Relaxed structures: TiPt5P

One point defect at a time was put into TiPt5P: Ti-on-P antisite; Ti vacancy; Ti interstitial. The perfect cell has 28 atoms. Its lattice was held, and the atoms relaxed.

TiPt5P (P4/mmm), relaxed in r2SCAN+D3(BJ)-ATM:
{"group": "P4/mmm", "cell": {"a": 3.921, "c": 6.871}, "sites": [["P", "1d", 0.5, 0.5, 0.5], ["Pt", "1c", 0.5, 0.5, 0], ["Pt", "4i", 0, 0.5, 0.2874], ["Ti", "1a", 0, 0, 0]]}

A neutral Ti-on-P antisite in TiPt5P (P4/mmm), 28-atom cell, relaxed in r2SCAN:
{"group": "I4/mmm", "cell": {"a": 7.861, "c": 13.769}, "sites": [["P", "2a", 0, 0, 0], ["P", "4c", 0, 0.5, 0], ["Pt", "4d", 0, 0.5, 0.25], ["Pt", "4e", 0, 0, 0.2538], ["Pt", "16n", 0, 0.2476, 0.1077], ["Pt", "16n", 0, 0.2582, 0.392], ["Ti", "2b", 0, 0, 0.5], ["Ti", "8f", 0.25, 0.25, 0.25]]}

A neutral Ti-on-P antisite in TiPt5P (P4/mmm), 28-atom cell, relaxed in PBEsol:
{"group": "I4/mmm", "cell": {"a": 7.829, "c": 13.671}, "sites": [["P", "2a", 0, 0, 0], ["P", "4c", 0, 0.5, 0], ["Pt", "4d", 0, 0.5, 0.25], ["Pt", "4e", 0, 0, 0.2534], ["Pt", "16n", 0, 0.2478, 0.1077], ["Pt", "16n", 0, 0.2579, 0.3918], ["Ti", "2b", 0, 0, 0.5], ["Ti", "8f", 0.25, 0.25, 0.25]]}

A neutral Ti-on-P antisite in TiPt5P (P4/mmm), 28-atom cell, relaxed in r2SCAN+D3(BJ)-ATM:
{"group": "I4/mmm", "cell": {"a": 7.842, "c": 13.741}, "sites": [["P", "2a", 0, 0, 0], ["P", "4c", 0, 0.5, 0], ["Pt", "4d", 0, 0.5, 0.25], ["Pt", "4e", 0, 0, 0.2537], ["Pt", "16n", 0, 0.2476, 0.1076], ["Pt", "16n", 0, 0.2581, 0.392], ["Ti", "2b", 0, 0, 0.5], ["Ti", "8f", 0.25, 0.25, 0.25]]}

A neutral Ti vacancy in TiPt5P (P4/mmm), 28-atom cell, relaxed in r2SCAN:
{"group": "I4/mmm", "cell": {"a": 7.861, "c": 13.769}, "sites": [["P", "8f", 0.25, 0.25, 0.25], ["Pt", "8h", 0.2486, 0.2486, 0], ["Pt", "16n", 0, 0.2497, 0.3576], ["Pt", "16n", 0, 0.2503, 0.1435], ["Ti", "2b", 0, 0, 0.5], ["Ti", "4c", 0, 0.5, 0]]}

A neutral Ti vacancy in TiPt5P (P4/mmm), 28-atom cell, relaxed in PBEsol:
{"group": "I4/mmm", "cell": {"a": 7.829, "c": 13.671}, "sites": [["P", "8f", 0.25, 0.25, 0.25], ["Pt", "8h", 0.2486, 0.2486, 0], ["Pt", "16n", 0, 0.2497, 0.3576], ["Pt", "16n", 0, 0.2502, 0.1435], ["Ti", "2b", 0, 0, 0.5], ["Ti", "4c", 0, 0.5, 0]]}

A neutral Ti vacancy in TiPt5P (P4/mmm), 28-atom cell, relaxed in r2SCAN+D3(BJ)-ATM:
{"group": "I4/mmm", "cell": {"a": 7.842, "c": 13.741}, "sites": [["P", "8f", 0.25, 0.25, 0.25], ["Pt", "8h", 0.2484, 0.2484, 0], ["Pt", "16n", 0, 0.2497, 0.3576], ["Pt", "16n", 0, 0.2501, 0.1435], ["Ti", "2b", 0, 0, 0.5], ["Ti", "4c", 0, 0.5, 0]]}

A neutral Ti interstitial in TiPt5P (P4/mmm), 28-atom cell, relaxed in r2SCAN:
{"group": "I4/mmm", "cell": {"a": 7.861, "c": 13.769}, "sites": [["P", "8h", 0.2406, 0.2406, 0], ["Pt", "8f", 0.25, 0.25, 0.25], ["Pt", "16n", 0, 0.2457, 0.1088], ["Pt", "16n", 0, 0.2616, 0.3921], ["Ti", "2b", 0, 0, 0.5], ["Ti", "4d", 0, 0.5, 0.25], ["Ti", "4e", 0, 0, 0.2509]]}

A neutral Ti interstitial in TiPt5P (P4/mmm), 28-atom cell, relaxed in PBEsol:
{"group": "I4/mmm", "cell": {"a": 7.829, "c": 13.671}, "sites": [["P", "8h", 0.2414, 0.2414, 0.5], ["Pt", "8f", 0.25, 0.25, 0.25], ["Pt", "16n", 0, 0.2451, 0.3909], ["Pt", "16n", 0, 0.2627, 0.1077], ["Ti", "2a", 0, 0, 0], ["Ti", "4d", 0, 0.5, 0.25], ["Ti", "4e", 0, 0, 0.2484]]}

A neutral Ti interstitial in TiPt5P (P4/mmm), 28-atom cell, relaxed in r2SCAN+D3(BJ)-ATM:
{"group": "I4/mmm", "cell": {"a": 7.842, "c": 13.741}, "sites": [["P", "8h", 0.2406, 0.2406, 0], ["Pt", "8f", 0.25, 0.25, 0.25], ["Pt", "16n", 0, 0.2457, 0.1088], ["Pt", "16n", 0, 0.2618, 0.3922], ["Ti", "2b", 0, 0, 0.5], ["Ti", "4d", 0, 0.5, 0.25], ["Ti", "4e", 0, 0, 0.251]]}
